Relaxed structures: Pnma CaZrO3(010) on F-43m AlP(110)

2 cells of CaZrO3(010) on 3 of AlP(110), with [001] along [001]; the film is strained by +0.5% and −1.9% in the plane and +0.5% along its normal. The learned potential PET-MAD placed the film on the substrate, for up to three pairs of terminations. DFT then relaxed up to 6 Å on each side of the interface, with the rest of the substrate held and the rest of the film rigid, and the same atoms of each slab alone.

The interface (30 Al, 20 Ca, 60 O, 30 P and 20 Zr atoms), relaxed in r2SCAN+rVV10:
160
Lattice="0 5.4636 0 -11.59 0 0 0 0 51.2" pbc="T T F"
P -7.732 1.223 6.635
P -3.868 1.223 6.635
P -0.005 1.223 6.635
Al -9.663 2.326 7.242
Al -5.799 2.326 7.242
Al -1.936 2.326 7.242
Al -7.728 0.003 8.657
Al -3.864 0.003 8.657
Al -0.001 0.003 8.657
P -9.66 4.099 8.751
P -5.797 4.099 8.751
P -1.934 4.099 8.751
P -7.727 1.342 10.65
P -3.863 1.342 10.65
P 0 1.342 10.65
Al -9.657 2.717 10.689
Al -5.794 2.717 10.689
Al -1.93 2.717 10.689
Al -7.727 0 12.597
Al -3.863 0 12.597
Al 0 0 12.597
P -9.658 4.098 12.597
P -5.795 4.098 12.597
P -1.932 4.098 12.597
P -7.727 1.366 14.528
P -3.863 1.366 14.528
P 0 1.366 14.528
Al -9.658 2.732 14.528
Al -5.795 2.732 14.528
Al -1.932 2.732 14.528
Al -7.727 0 16.46
Al -3.863 0 16.46
Al 0 0 16.46
P -9.658 4.098 16.46
P -5.795 4.098 16.46
P -1.932 4.098 16.46
P -7.727 1.366 18.392
P -3.863 1.366 18.392
P 0 1.366 18.392
Al -9.658 2.732 18.392
Al -5.795 2.732 18.392
Al -1.932 2.732 18.392
Al -7.687 0.001 20.318
P -9.639 4.127 20.273
P -1.96 4.098 20.315
Al -0.014 5.426 20.283
Al -3.882 0.037 20.381
P -5.78 4.076 20.367
Al -9.672 2.71 22.133
P -11.574 1.345 22.175
P -7.718 1.394 22.237
Al -1.907 2.706 22.223
P -3.869 1.402 22.376
Al -5.796 2.803 22.389
P -9.728 3.861 24.127
P -1.825 4.04 24.123
Al -11.461 5.452 24.072
Al -8.044 5.463 24.074
P -5.789 4.187 24.331
Al -3.703 5.429 24.289
O -11.473 0.81 25.706
O -8.496 0.753 25.677
O -3.208 0.697 25.887
Zr -9.86 2.22 26.414
O -5.952 1.268 26.598
Zr -4.266 2.355 26.607
Zr -1.32 4.887 26.568
Zr -6.925 5.005 26.727
O -11.358 3.661 27.026
O -8.39 3.439 27.108
O -2.631 3.461 27.255
O -5.441 3.89 27.447
O -10.19 1.614 28.433
O -1.496 0.149 28.506
Ca -9.755 4.794 28.498
O -7.492 0.122 28.617
O -4.297 1.706 28.591
Ca -6.801 2.304 28.578
Ca -0.998 2.369 28.598
Ca -3.849 4.928 28.688
O -8.258 3.286 30.136
O -11.162 3.881 30.082
O -2.435 3.326 30.177
O -5.335 3.962 30.223
Zr -9.979 2.213 30.539
Zr -4.21 2.263 30.579
Zr -7.123 4.972 30.59
Zr -1.292 4.981 30.584
O -3.036 0.575 31.028
O -5.968 1.203 30.999
O -0.138 1.185 31.022
O -8.854 0.575 31.09
Ca -7.432 2.162 32.577
Ca -1.637 2.162 32.577
O -9.765 2.831 32.578
O -3.97 2.831 32.578
O -6.855 4.39 32.578
O -1.06 4.39 32.578
Ca -10.323 5.057 32.578
Ca -4.528 5.057 32.578
O -8.856 0.576 34.124
O -3.061 0.576 34.124
O -5.959 1.189 34.129
O -0.164 1.189 34.129
Zr -10.008 2.25 34.589
Zr -4.213 2.25 34.589
Zr -7.113 4.982 34.588
Zr -1.318 4.982 34.588
O -8.265 3.309 35.049
O -2.47 3.309 35.049
O -11.163 3.923 35.053
O -5.368 3.923 35.053
O -7.369 0.109 36.599
O -1.574 0.109 36.599
O -10.25 1.67 36.599
O -4.455 1.67 36.599
Ca -6.79 2.336 36.598
Ca -0.995 2.336 36.598
Ca -9.696 4.906 36.599
Ca -3.901 4.906 36.599
O -8.264 3.309 38.149
O -2.469 3.309 38.149
O -11.163 3.922 38.146
O -5.368 3.922 38.146
Zr -10.009 2.25 38.609
Zr -4.214 2.25 38.609
Zr -7.111 4.98 38.61
Zr -1.316 4.98 38.61
O -8.854 0.577 39.074
O -3.059 0.577 39.074
O -5.958 1.189 39.071
O -0.163 1.189 39.071
Ca -7.443 2.177 40.599
Ca -1.648 2.177 40.599
O -9.76 2.834 40.602
O -3.965 2.834 40.602
O -6.862 4.398 40.602
O -1.067 4.398 40.602
Ca -10.341 5.054 40.602
Ca -4.545 5.054 40.602
O -8.936 0.519 42.223
O -3.141 0.519 42.223
O -6.04 1.25 42.225
O -0.245 1.25 42.225
Zr -10 2.269 42.651
Zr -4.205 2.269 42.651
Zr -7.104 4.964 42.651
Zr -1.309 4.964 42.651
O -8.234 3.259 43.076
O -2.439 3.259 43.076
O -11.133 3.972 43.08
O -5.338 3.972 43.08
Ca -6.738 2.139 44.431
Ca -0.943 2.139 44.431
Ca -9.635 5.093 44.436
Ca -3.84 5.093 44.436
O -7.41 0.037 44.598
O -1.615 0.037 44.598
O -10.31 1.731 44.597
O -4.515 1.731 44.597

The strained slab of Pnma CaZrO3(010) alone (20 Ca, 60 O and 20 Zr atoms), relaxed in r2SCAN+rVV10:
100
Lattice="0 5.4636 0 -11.59 0 0 0 0 32" pbc="T T F"
O -8.869 0.539 6.786
O -3.074 0.539 6.786
O -5.971 1.211 6.787
O -0.176 1.211 6.786
Zr -9.975 2.114 7.249
Zr -4.179 2.114 7.249
Zr -7.077 5.101 7.249
Zr -1.282 5.101 7.25
O -8.388 3.399 7.623
O -2.593 3.399 7.624
O -11.284 3.817 7.623
O -5.489 3.817 7.622
Ca -6.807 2.402 9.054
Ca -1.012 2.403 9.056
Ca -9.704 4.813 9.055
Ca -3.909 4.813 9.054
O -7.322 0.131 9.169
O -1.526 0.131 9.169
O -10.219 1.62 9.169
O -4.424 1.621 9.169
O -8.26 3.317 10.693
O -2.465 3.318 10.694
O -11.158 3.898 10.688
O -5.363 3.898 10.688
Zr -10.003 2.242 11.188
Zr -4.208 2.242 11.188
Zr -7.103 4.974 11.189
Zr -1.308 4.974 11.189
O -8.809 0.597 11.676
O -3.014 0.597 11.676
O -5.913 1.157 11.674
O -0.118 1.157 11.674
Ca -7.418 2.16 13.179
Ca -1.623 2.16 13.179
O -9.751 2.829 13.18
O -3.956 2.829 13.18
O -6.841 4.388 13.181
O -1.046 4.388 13.181
Ca -10.309 5.056 13.181
Ca -4.514 5.056 13.181
O -8.842 0.574 14.727
O -3.047 0.574 14.727
O -5.945 1.188 14.731
O -0.15 1.188 14.731
Zr -9.994 2.248 15.191
Zr -4.199 2.248 15.191
Zr -7.099 4.98 15.191
Zr -1.304 4.98 15.191
O -8.251 3.308 15.651
O -2.456 3.308 15.651
O -11.149 3.921 15.656
O -5.354 3.921 15.656
O -7.355 0.107 17.201
O -1.56 0.107 17.201
O -10.236 1.668 17.201
O -4.441 1.668 17.201
Ca -6.776 2.334 17.201
Ca -0.981 2.334 17.201
Ca -9.682 4.904 17.202
Ca -3.887 4.904 17.202
O -11.149 3.92 18.748
O -5.354 3.92 18.748
O -8.25 3.308 18.752
O -2.455 3.308 18.752
Zr -9.995 2.248 19.212
Zr -4.2 2.248 19.212
Zr -7.097 4.978 19.212
Zr -1.302 4.978 19.212
O -8.84 0.575 19.677
O -3.045 0.575 19.677
O -5.944 1.187 19.674
O -0.148 1.187 19.674
Ca -7.429 2.175 21.201
Ca -1.634 2.175 21.201
O -9.746 2.832 21.205
O -3.951 2.832 21.205
O -6.848 4.397 21.205
O -1.053 4.397 21.205
Ca -10.327 5.053 21.205
Ca -4.532 5.053 21.205
O -8.922 0.518 22.826
O -3.127 0.518 22.826
O -6.026 1.248 22.827
O -0.231 1.248 22.827
Zr -9.986 2.267 23.253
Zr -4.191 2.267 23.253
Zr -7.09 4.962 23.253
Zr -1.295 4.962 23.253
O -8.22 3.258 23.679
O -2.425 3.258 23.679
O -11.119 3.971 23.683
O -5.324 3.971 23.683
Ca -6.724 2.137 25.034
Ca -0.929 2.137 25.034
Ca -9.621 5.092 25.038
Ca -3.826 5.092 25.038
O -7.396 0.035 25.2
O -1.601 0.035 25.2
O -10.296 1.729 25.2
O -4.501 1.729 25.2

The interface (30 Al, 20 Ca, 60 O, 30 P and 20 Zr atoms), relaxed in r2SCAN+rVV10:
160
Lattice="0 5.4636 0 -11.59 0 0 0 0 51.2" pbc="T T F"
P -7.732 1.223 6.556
P -3.868 1.223 6.556
P -0.005 1.223 6.556
Al -9.663 2.326 7.163
Al -5.799 2.326 7.163
Al -1.936 2.326 7.163
Al -7.728 0.003 8.578
Al -3.864 0.003 8.578
Al -0.001 0.003 8.578
P -9.66 4.099 8.672
P -5.797 4.099 8.672
P -1.934 4.099 8.672
P -7.727 1.342 10.571
P -3.863 1.342 10.571
P 0 1.342 10.571
Al -9.657 2.717 10.61
Al -5.794 2.717 10.61
Al -1.93 2.717 10.61
Al -7.727 0 12.518
Al -3.863 0 12.518
Al 0 0 12.518
P -9.658 4.098 12.518
P -5.795 4.098 12.518
P -1.932 4.098 12.518
P -7.727 1.366 14.449
P -3.863 1.366 14.449
P 0 1.366 14.449
Al -9.658 2.732 14.449
Al -5.795 2.732 14.449
Al -1.932 2.732 14.449
Al -7.727 0 16.381
Al -3.863 0 16.381
Al 0 0 16.381
P -9.658 4.098 16.381
P -5.795 4.098 16.381
P -1.932 4.098 16.381
P -7.727 1.366 18.313
P -3.863 1.366 18.313
P 0 1.366 18.313
Al -9.658 2.732 18.313
Al -5.795 2.732 18.313
Al -1.932 2.732 18.313
Al -0.004 5.409 20.14
P -9.623 4.116 20.209
P -1.966 4.105 20.216
Al -7.682 0.027 20.313
Al -3.899 0.031 20.31
P -5.792 4.062 20.283
P -11.582 1.416 21.978
Al -9.591 2.685 22.077
Al -1.984 2.699 22.111
P -7.711 1.339 22.34
P -3.88 1.354 22.325
Al -5.802 2.779 22.311
Al -11.547 5.036 23.288
P -1.813 3.991 24.041
P -9.719 3.899 24.053
P -5.818 4.202 24.151
Al -7.903 5.361 24.31
Al -3.677 5.37 24.268
O -8.383 0.313 26.03
O -3.334 0.351 25.99
Ca -8.059 2.606 26.201
O -0.225 1.72 26.322
Ca -2.419 2.408 26.305
Ca -11.067 5.129 26.344
O -5.973 1.884 26.428
Ca -5.484 5.25 26.621
O -9.72 3.559 27.641
O -1.043 4.143 27.683
O -3.901 3.512 27.774
O -6.869 4.079 27.925
Zr -11.457 2.436 28.117
Zr -8.536 5.204 28.241
Zr -2.761 5.162 28.225
Zr -5.643 2.439 28.259
O -10.312 0.753 28.594
O -1.689 1.42 28.643
O -4.524 0.724 28.715
O -7.415 1.356 28.795
Ca -3.081 2.363 30.249
O -11.223 3.01 30.222
O -8.384 4.597 30.226
O -2.494 4.606 30.194
Ca -0.166 5.255 30.227
Ca -8.906 2.363 30.26
O -5.375 3.068 30.297
Ca -6.011 5.254 30.28
O -10.306 0.771 31.778
O -4.51 0.771 31.778
O -7.408 1.384 31.783
O -1.613 1.384 31.783
Zr -11.457 2.445 32.243
Zr -5.662 2.445 32.243
Zr -8.562 5.177 32.242
Zr -2.767 5.177 32.242
O -9.714 3.504 32.703
O -3.919 3.504 32.703
O -6.817 4.118 32.707
O -1.022 4.118 32.707
O -8.818 0.304 34.253
O -3.023 0.304 34.253
O -5.905 1.865 34.253
O -0.11 1.865 34.253
Ca -8.239 2.531 34.252
Ca -2.444 2.531 34.252
Ca -11.145 5.101 34.253
Ca -5.35 5.101 34.253
O -9.713 3.504 35.803
O -3.918 3.504 35.803
O -6.817 4.117 35.8
O -1.022 4.117 35.8
Zr -11.458 2.445 36.263
Zr -5.663 2.445 36.263
Zr -8.56 5.175 36.264
Zr -2.765 5.175 36.264
O -10.303 0.772 36.728
O -4.508 0.772 36.728
O -7.407 1.384 36.725
O -1.612 1.384 36.725
Ca -8.881 2.357 38.273
Ca -3.086 2.357 38.273
O -11.214 3.026 38.274
O -5.419 3.026 38.274
O -8.304 4.585 38.275
O -2.509 4.585 38.275
Ca -5.977 5.252 38.275
Ca -0.182 5.252 38.275
O -10.306 0.771 39.821
O -4.51 0.771 39.821
O -7.408 1.384 39.825
O -1.613 1.384 39.825
Zr -11.47 2.445 40.275
Zr -5.675 2.445 40.275
Zr -8.571 5.171 40.273
Zr -2.776 5.171 40.273
O -9.727 3.511 40.763
O -3.932 3.511 40.763
O -6.829 4.107 40.767
O -1.034 4.107 40.767
O -8.797 0.325 42.29
O -3.002 0.325 42.29
O -5.897 1.827 42.29
O -0.102 1.827 42.29
Ca -8.271 2.591 42.392
Ca -2.476 2.591 42.392
Ca -11.169 5.025 42.394
Ca -5.374 5.025 42.394
O -9.847 3.588 43.839
O -4.052 3.588 43.839
O -6.949 4.023 43.839
O -1.155 4.023 43.839
Zr -11.441 2.316 44.211
Zr -5.646 2.316 44.211
Zr -8.543 5.298 44.211
Zr -2.748 5.298 44.211
O -10.344 0.729 44.657
O -4.549 0.729 44.657
O -7.446 1.419 44.66
O -1.651 1.419 44.66

The strained slab of Pnma CaZrO3(010) alone (20 Ca, 60 O and 20 Zr atoms), relaxed in r2SCAN+rVV10:
100
Lattice="0 5.4636 0 -11.59 0 0 0 0 32" pbc="T T F"
O -8.856 0.244 6.801
O -3.061 0.245 6.801
O -5.959 1.922 6.801
O -0.163 1.922 6.801
Ca -8.178 2.342 6.962
Ca -2.382 2.343 6.963
Ca -11.075 5.287 6.962
Ca -5.28 5.288 6.962
O -9.676 3.458 8.313
O -3.881 3.458 8.313
O -6.778 4.173 8.314
O -0.984 4.172 8.312
Zr -11.443 2.466 8.744
Zr -5.648 2.466 8.744
Zr -8.546 5.165 8.744
Zr -2.751 5.165 8.744
O -10.379 0.719 9.176
O -4.583 0.719 9.176
O -7.481 1.448 9.177
O -1.686 1.448 9.177
Ca -8.889 2.372 10.796
Ca -3.094 2.372 10.796
O -11.211 3.033 10.785
O -5.416 3.033 10.785
O -8.312 4.597 10.785
O -2.517 4.596 10.785
Ca -5.992 5.258 10.794
Ca -0.197 5.258 10.795
O -10.303 0.775 12.321
O -4.508 0.775 12.321
O -7.405 1.388 12.326
O -1.61 1.388 12.326
Zr -11.455 2.449 12.786
Zr -5.66 2.449 12.786
Zr -8.56 5.18 12.785
Zr -2.764 5.18 12.785
O -9.712 3.508 13.246
O -3.917 3.508 13.246
O -6.815 4.122 13.25
O -1.02 4.122 13.25
O -8.816 0.308 14.796
O -3.021 0.308 14.796
O -5.902 1.869 14.796
O -0.107 1.869 14.796
Ca -8.237 2.535 14.795
Ca -2.442 2.535 14.795
Ca -11.143 5.105 14.796
Ca -5.348 5.105 14.796
O -9.711 3.508 16.346
O -3.916 3.508 16.346
O -6.814 4.121 16.343
O -1.02 4.121 16.343
Zr -11.456 2.449 16.806
Zr -5.661 2.449 16.806
Zr -8.558 5.179 16.807
Zr -2.763 5.179 16.807
O -10.301 0.776 17.271
O -4.506 0.776 17.271
O -7.404 1.387 17.268
O -1.609 1.387 17.268
Ca -8.879 2.361 18.816
Ca -3.084 2.361 18.816
O -11.212 3.03 18.817
O -5.417 3.03 18.817
O -8.302 4.588 18.817
O -2.506 4.588 18.817
Ca -5.975 5.256 18.817
Ca -0.18 5.256 18.817
O -10.303 0.775 20.364
O -4.508 0.775 20.364
O -7.405 1.388 20.368
O -1.61 1.388 20.368
Zr -11.468 2.449 20.818
Zr -5.673 2.449 20.818
Zr -8.569 5.175 20.816
Zr -2.774 5.175 20.816
O -9.725 3.514 21.306
O -3.93 3.514 21.306
O -6.826 4.111 21.31
O -1.031 4.111 21.31
O -8.794 0.329 22.833
O -2.999 0.329 22.833
O -5.894 1.831 22.833
O -0.1 1.831 22.833
Ca -8.269 2.595 22.934
Ca -2.474 2.595 22.934
Ca -11.166 5.029 22.937
Ca -5.371 5.029 22.937
O -9.844 3.592 24.382
O -4.049 3.592 24.382
O -6.947 4.027 24.382
O -1.152 4.027 24.382
Zr -11.438 2.319 24.754
Zr -5.643 2.319 24.754
Zr -8.54 5.302 24.754
Zr -2.745 5.302 24.754
O -10.341 0.733 25.201
O -4.546 0.733 25.201
O -7.444 1.423 25.203
O -1.649 1.423 25.203
